Relaxed surfaces of Ni3Sn2 (Pnma)

Miller indices refer to the conventional cell with roughly a = 7.1 Å, b = 5.2 Å, c = 8.1 Å. A slab's termination, or an adsorbate's site, needn't be the most stable one. Unless it was free, the lattice is the bulk crystal's, which may come from another functional.

A (001) slab (24 Ni and 16 Sn atoms), relaxed in RPBE:
40
Lattice="5.2722 0 0 0 7.234 0 0 0 29.033" pbc="T T F"
Sn 1.318 0.553 7.007
Ni 3.954 0.653 7.282
Sn 3.954 3.241 7.394
Ni 2.72 5.569 7.48
Ni 5.188 5.569 7.48
Sn 1.318 4.04 9.042
Ni 0.026 1.707 9.278
Ni 2.611 1.707 9.278
Ni 1.318 6.588 9.423
Sn 3.954 6.59 9.571
Sn 3.954 2.912 11.225
Ni 1.318 2.959 11.348
Ni 0.031 5.315 11.446
Ni 2.605 5.315 11.446
Sn 1.318 0.447 11.689
Sn 3.954 6.79 13.258
Ni 2.665 1.912 13.466
Ni 5.243 1.912 13.466
Ni 3.954 4.262 13.475
Sn 1.318 4.297 13.622
Sn 1.318 0.68 15.411
Ni 3.954 0.645 15.558
Ni 2.665 5.529 15.567
Ni 5.243 5.529 15.567
Sn 3.954 3.173 15.775
Sn 1.318 4.064 17.344
Ni 0.031 1.698 17.587
Ni 2.605 1.698 17.587
Ni 1.318 6.576 17.685
Sn 3.954 6.529 17.808
Sn 3.954 2.973 19.462
Ni 1.318 2.971 19.61
Ni 0.026 5.324 19.755
Ni 2.611 5.324 19.755
Sn 1.318 0.423 19.991
Ni 2.72 1.952 21.553
Ni 5.188 1.952 21.553
Sn 3.954 6.858 21.639
Ni 3.954 4.27 21.751
Sn 1.318 4.17 22.026

A (001) slab with H added as an adsorbate (1 H, 48 Ni and 32 Sn atoms), relaxed in RPBE with the first 40 atoms held:
81
Lattice="5.2722 7.234 0 -5.2722 7.234 0 0 0 29.033" pbc="T T F"
Sn -3.954 7.787 5.757
Sn 1.318 7.787 5.757
Ni -1.318 7.887 6.032
Ni 3.954 7.887 6.032
Sn -1.318 3.241 6.144
Sn -1.318 10.475 6.144
Ni -2.552 5.569 6.23
Ni -0.084 5.569 6.23
Ni 2.72 5.569 6.23
Ni -0.084 12.803 6.23
Sn 1.318 4.04 7.792
Sn 1.318 11.274 7.792
Ni 0.026 1.707 8.028
Ni -2.662 8.941 8.028
Ni 0.026 8.941 8.028
Ni 2.611 8.941 8.028
Ni -3.954 6.588 8.173
Ni 1.318 6.588 8.173
Sn -1.318 6.59 8.321
Sn 3.954 6.59 8.321
Sn -1.318 2.912 9.975
Sn -1.318 10.146 9.975
Ni 1.318 2.959 10.098
Ni 1.318 10.193 10.098
Ni -2.667 5.315 10.196
Ni 0.031 5.315 10.196
Ni 2.605 5.315 10.196
Ni 0.031 12.549 10.196
Sn -3.954 7.681 10.439
Sn 1.318 7.681 10.439
Sn -1.318 6.79 12.008
Sn 3.954 6.79 12.008
Ni -0.029 1.912 12.216
Ni -1.318 4.262 12.225
Ni -2.607 9.146 12.216
Ni -0.029 9.146 12.216
Ni 2.665 9.146 12.216
Ni -1.318 11.496 12.225
Sn 1.318 4.297 12.372
Sn 1.318 11.531 12.372
Sn -3.953 7.916 14.167
Sn 1.317 7.916 14.167
Ni -2.608 5.529 14.325
Ni -0.028 5.529 14.325
Ni 2.663 5.53 14.323
Ni -1.318 7.878 14.317
Ni 3.954 7.883 14.306
Ni -0.027 12.764 14.323
Sn -1.318 3.177 14.531
Sn -1.318 10.408 14.532
Sn 1.321 4.064 16.102
Sn 1.315 11.298 16.102
Ni 0.029 1.698 16.339
Ni -2.667 8.93 16.344
Ni 0.031 8.93 16.344
Ni 2.607 8.932 16.339
Ni -3.953 6.582 16.449
Ni 1.317 6.582 16.449
Sn -1.318 6.518 16.572
Sn 3.954 6.53 16.555
Sn -1.318 2.983 18.215
Sn -1.318 10.191 18.226
Ni 1.31 2.949 18.362
Ni 1.326 10.183 18.362
Ni -2.66 5.314 18.527
Ni 0.024 5.314 18.527
Ni 2.613 5.306 18.479
Ni 0.023 12.539 18.479
Sn -3.951 7.639 18.771
Sn 1.315 7.639 18.771
Ni -0.081 1.954 20.345
Ni -2.553 9.177 20.32
Ni -0.083 9.177 20.32
Ni 2.717 9.188 20.345
Sn -1.318 6.847 20.423
Sn 3.954 6.822 20.363
Ni -1.318 11.485 20.503
Ni -1.318 4.257 20.551
Sn 1.347 4.19 20.757
Sn 1.29 11.424 20.757
H -1.318 2.699 21.271

A (001) slab with H added as an adsorbate (1 H, 48 Ni and 32 Sn atoms), relaxed in RPBE with the first 40 atoms held:
81
Lattice="5.2722 7.234 0 -5.2722 7.234 0 0 0 29.033" pbc="T T F"
Sn -3.954 7.787 5.757
Sn 1.318 7.787 5.757
Ni -1.318 7.887 6.032
Ni 3.954 7.887 6.032
Sn -1.318 3.241 6.144
Sn -1.318 10.475 6.144
Ni -2.552 5.569 6.23
Ni -0.084 5.569 6.23
Ni 2.72 5.569 6.23
Ni -0.084 12.803 6.23
Sn 1.318 4.04 7.792
Sn 1.318 11.274 7.792
Ni 0.026 1.707 8.028
Ni -2.662 8.941 8.028
Ni 0.026 8.941 8.028
Ni 2.611 8.941 8.028
Ni -3.954 6.588 8.173
Ni 1.318 6.588 8.173
Sn -1.318 6.59 8.321
Sn 3.954 6.59 8.321
Sn -1.318 2.912 9.975
Sn -1.318 10.146 9.975
Ni 1.318 2.959 10.098
Ni 1.318 10.193 10.098
Ni -2.667 5.315 10.196
Ni 0.031 5.315 10.196
Ni 2.605 5.315 10.196
Ni 0.031 12.549 10.196
Sn -3.954 7.681 10.439
Sn 1.318 7.681 10.439
Sn -1.318 6.79 12.008
Sn 3.954 6.79 12.008
Ni -0.029 1.912 12.216
Ni -1.318 4.262 12.225
Ni -2.607 9.146 12.216
Ni -0.029 9.146 12.216
Ni 2.665 9.146 12.216
Ni -1.318 11.496 12.225
Sn 1.318 4.297 12.372
Sn 1.318 11.531 12.372
Sn -3.954 7.916 14.171
Sn 1.318 7.923 14.158
Ni -2.608 5.529 14.322
Ni -0.031 5.524 14.316
Ni 2.667 5.524 14.316
Ni -1.315 7.88 14.313
Ni 3.951 7.88 14.313
Ni -0.028 12.763 14.322
Sn -1.316 3.173 14.529
Sn -1.321 10.407 14.529
Sn 1.318 4.054 16.108
Sn 1.318 11.299 16.094
Ni 0.025 1.693 16.346
Ni -2.661 8.927 16.346
Ni 0.03 8.932 16.344
Ni 2.606 8.932 16.344
Ni 1.318 6.563 16.397
Ni -3.954 6.579 16.451
Sn -1.318 6.522 16.561
Sn 3.954 6.522 16.561
Sn -1.33 2.949 18.252
Sn -1.306 10.183 18.252
Ni 1.318 2.95 18.362
Ni 1.318 10.209 18.354
Ni -2.66 5.31 18.499
Ni 0.03 5.323 18.513
Ni 2.606 5.323 18.513
Ni 0.024 12.544 18.499
Sn 1.318 7.659 18.689
Sn -3.954 7.642 18.771
Ni -0.126 1.926 20.313
Ni -2.51 9.16 20.313
Sn -1.3 6.828 20.405
Sn 3.936 6.828 20.405
Ni -0.01 9.128 20.433
Ni 2.646 9.128 20.433
Ni -1.327 4.254 20.516
Ni -1.309 11.488 20.516
Sn 1.318 4.138 20.763
Sn 1.318 11.449 20.785
H 1.318 8.678 21.274

A (001) slab with Cl added as an adsorbate (1 Cl, 48 Ni and 32 Sn atoms), relaxed in RPBE with the first 40 atoms held:
81
Lattice="5.2722 7.234 0 -5.2722 7.234 0 0 0 29.033" pbc="T T F"
Sn -3.954 7.787 5.757
Sn 1.318 7.787 5.757
Ni -1.318 7.887 6.032
Ni 3.954 7.887 6.032
Sn -1.318 3.241 6.144
Sn -1.318 10.475 6.144
Ni -2.552 5.569 6.23
Ni -0.084 5.569 6.23
Ni 2.72 5.569 6.23
Ni -0.084 12.803 6.23
Sn 1.318 4.04 7.792
Sn 1.318 11.274 7.792
Ni 0.026 1.707 8.028
Ni -2.662 8.941 8.028
Ni 0.026 8.941 8.028
Ni 2.611 8.941 8.028
Ni -3.954 6.588 8.173
Ni 1.318 6.588 8.173
Sn -1.318 6.59 8.321
Sn 3.954 6.59 8.321
Sn -1.318 2.912 9.975
Sn -1.318 10.146 9.975
Ni 1.318 2.959 10.098
Ni 1.318 10.193 10.098
Ni -2.667 5.315 10.196
Ni 0.031 5.315 10.196
Ni 2.605 5.315 10.196
Ni 0.031 12.549 10.196
Sn -3.954 7.681 10.439
Sn 1.318 7.681 10.439
Sn -1.318 6.79 12.008
Sn 3.954 6.79 12.008
Ni -0.029 1.912 12.216
Ni -1.318 4.262 12.225
Ni -2.607 9.146 12.216
Ni -0.029 9.146 12.216
Ni 2.665 9.146 12.216
Ni -1.318 11.496 12.225
Sn 1.318 4.297 12.372
Sn 1.318 11.531 12.372
Sn -3.954 7.915 14.163
Sn 1.317 7.915 14.163
Ni -2.609 5.528 14.325
Ni -0.028 5.528 14.324
Ni 2.66 5.529 14.323
Ni -1.318 7.877 14.315
Ni 3.954 7.891 14.293
Ni -0.025 12.763 14.323
Sn -1.318 3.181 14.535
Sn -1.318 10.408 14.529
Sn 1.317 4.062 16.108
Sn 1.318 11.296 16.108
Ni 0.025 1.702 16.337
Ni -2.67 8.927 16.335
Ni 0.033 8.927 16.335
Ni 2.609 8.935 16.337
Ni -3.946 6.583 16.448
Ni 1.308 6.583 16.448
Sn 3.954 6.544 16.532
Sn -1.319 6.517 16.571
Sn -1.319 10.169 18.216
Sn -1.319 2.943 18.274
Ni 1.297 2.928 18.364
Ni 2.61 5.287 18.42
Ni 1.338 10.162 18.364
Ni 0.025 12.52 18.42
Ni -2.646 5.306 18.544
Ni 0.008 5.306 18.544
Sn -3.936 7.631 18.77
Sn 1.298 7.631 18.77
Sn 3.954 6.792 20.27
Ni -2.558 9.189 20.332
Ni -0.08 9.189 20.332
Ni -0.035 1.916 20.385
Ni 2.67 9.15 20.385
Sn -1.319 6.867 20.45
Ni -1.319 11.476 20.475
Ni -1.319 4.297 20.62
Sn 1.374 4.243 20.699
Sn 1.26 11.477 20.699
Cl -1.318 2.598 22.246

A (001) slab with Cl added as an adsorbate (1 Cl, 48 Ni and 32 Sn atoms), relaxed in RPBE with the first 40 atoms held:
81
Lattice="5.2722 7.234 0 -5.2722 7.234 0 0 0 29.033" pbc="T T F"
Sn -3.954 7.787 5.757
Sn 1.318 7.787 5.757
Ni -1.318 7.887 6.032
Ni 3.954 7.887 6.032
Sn -1.318 3.241 6.144
Sn -1.318 10.475 6.144
Ni -2.552 5.569 6.23
Ni -0.084 5.569 6.23
Ni 2.72 5.569 6.23
Ni -0.084 12.803 6.23
Sn 1.318 4.04 7.792
Sn 1.318 11.274 7.792
Ni 0.026 1.707 8.028
Ni -2.662 8.941 8.028
Ni 0.026 8.941 8.028
Ni 2.611 8.941 8.028
Ni -3.954 6.588 8.173
Ni 1.318 6.588 8.173
Sn -1.318 6.59 8.321
Sn 3.954 6.59 8.321
Sn -1.318 2.912 9.975
Sn -1.318 10.146 9.975
Ni 1.318 2.959 10.098
Ni 1.318 10.193 10.098
Ni -2.667 5.315 10.196
Ni 0.031 5.315 10.196
Ni 2.605 5.315 10.196
Ni 0.031 12.549 10.196
Sn -3.954 7.681 10.439
Sn 1.318 7.681 10.439
Sn -1.318 6.79 12.008
Sn 3.954 6.79 12.008
Ni -0.029 1.912 12.216
Ni -1.318 4.262 12.225
Ni -2.607 9.146 12.216
Ni -0.029 9.146 12.216
Ni 2.665 9.146 12.216
Ni -1.318 11.496 12.225
Sn 1.318 4.297 12.372
Sn 1.318 11.531 12.372
Sn -3.954 7.928 14.162
Sn 1.318 7.929 14.17
Ni -2.604 5.529 14.31
Ni -0.026 5.527 14.324
Ni 2.662 5.527 14.324
Ni -1.319 7.887 14.306
Ni 3.955 7.887 14.306
Ni -0.032 12.763 14.31
Sn -1.316 3.179 14.535
Sn -1.32 10.413 14.535
Sn 1.318 4.058 16.125
Sn 1.318 11.297 16.101
Ni 0.036 1.707 16.35
Ni -2.672 8.941 16.35
Ni -3.954 6.573 16.403
Ni 1.318 6.575 16.415
Ni 0.02 8.935 16.355
Ni 2.616 8.935 16.355
Sn -1.325 6.536 16.552
Sn 3.961 6.536 16.552
Sn -1.301 2.931 18.281
Sn -1.335 10.165 18.281
Ni 1.318 2.979 18.429
Ni 1.318 10.217 18.358
Ni -2.663 5.338 18.512
Ni 0.026 5.312 18.463
Ni 2.61 5.312 18.463
Ni 0.027 12.572 18.512
Sn -3.954 7.673 18.702
Sn 1.318 7.667 18.708
Ni -0.074 9.161 20.317
Ni 2.71 9.161 20.317
Sn -1.285 6.835 20.363
Sn 3.921 6.835 20.363
Ni -0.05 1.905 20.483
Ni -1.316 4.281 20.506
Ni -2.586 9.139 20.483
Ni -1.32 11.515 20.506
Sn 1.318 4.294 20.772
Sn 1.318 11.406 20.768
Cl -3.954 8.511 22.264

A (001) slab with Cl added as an adsorbate (1 Cl, 48 Ni and 32 Sn atoms), relaxed in RPBE with the first 40 atoms held:
81
Lattice="5.2722 7.234 0 -5.2722 7.234 0 0 0 29.033" pbc="T T F"
Sn -3.954 7.787 5.757
Sn 1.318 7.787 5.757
Ni -1.318 7.887 6.032
Ni 3.954 7.887 6.032
Sn -1.318 3.241 6.144
Sn -1.318 10.475 6.144
Ni -2.552 5.569 6.23
Ni -0.084 5.569 6.23
Ni 2.72 5.569 6.23
Ni -0.084 12.803 6.23
Sn 1.318 4.04 7.792
Sn 1.318 11.274 7.792
Ni 0.026 1.707 8.028
Ni -2.662 8.941 8.028
Ni 0.026 8.941 8.028
Ni 2.611 8.941 8.028
Ni -3.954 6.588 8.173
Ni 1.318 6.588 8.173
Sn -1.318 6.59 8.321
Sn 3.954 6.59 8.321
Sn -1.318 2.912 9.975
Sn -1.318 10.146 9.975
Ni 1.318 2.959 10.098
Ni 1.318 10.193 10.098
Ni -2.667 5.315 10.196
Ni 0.031 5.315 10.196
Ni 2.605 5.315 10.196
Ni 0.031 12.549 10.196
Sn -3.954 7.681 10.439
Sn 1.318 7.681 10.439
Sn -1.318 6.79 12.008
Sn 3.954 6.79 12.008
Ni -0.029 1.912 12.216
Ni -1.318 4.262 12.225
Ni -2.607 9.146 12.216
Ni -0.029 9.146 12.216
Ni 2.665 9.146 12.216
Ni -1.318 11.496 12.225
Sn 1.318 4.297 12.372
Sn 1.318 11.531 12.372
Sn -3.953 7.92 14.174
Sn 1.317 7.92 14.174
Ni -2.608 5.53 14.318
Ni -0.028 5.53 14.318
Ni 2.664 5.53 14.318
Ni -1.318 7.887 14.304
Ni 3.954 7.869 14.307
Ni -0.028 12.764 14.318
Sn -1.318 3.166 14.526
Sn -1.318 10.412 14.533
Sn 1.317 4.057 16.084
Sn 1.319 11.291 16.084
Ni 0.026 1.682 16.34
Ni 2.61 8.916 16.34
Ni -3.961 6.565 16.445
Ni 1.325 6.565 16.445
Ni -2.653 8.943 16.357
Ni 0.017 8.943 16.357
Sn -1.318 6.537 16.546
Sn 3.954 6.508 16.571
Sn -1.318 2.98 18.2
Ni 1.318 2.968 18.339
Ni 1.318 10.202 18.339
Sn -1.318 10.255 18.279
Ni -2.651 5.326 18.489
Ni 0.015 5.326 18.489
Ni 2.598 5.344 18.577
Ni 0.038 12.578 18.577
Sn -3.912 7.667 18.734
Sn 1.276 7.667 18.734
Ni -0.083 1.962 20.284
Sn 3.954 6.911 20.342
Ni -2.563 9.189 20.318
Ni -0.073 9.189 20.318
Ni 2.719 9.196 20.284
Sn -1.318 6.868 20.417
Ni -1.318 4.29 20.493
Sn 1.282 4.162 20.735
Sn 1.354 11.396 20.735
Ni -1.318 11.525 20.654
Cl 3.954 5.641 22.682
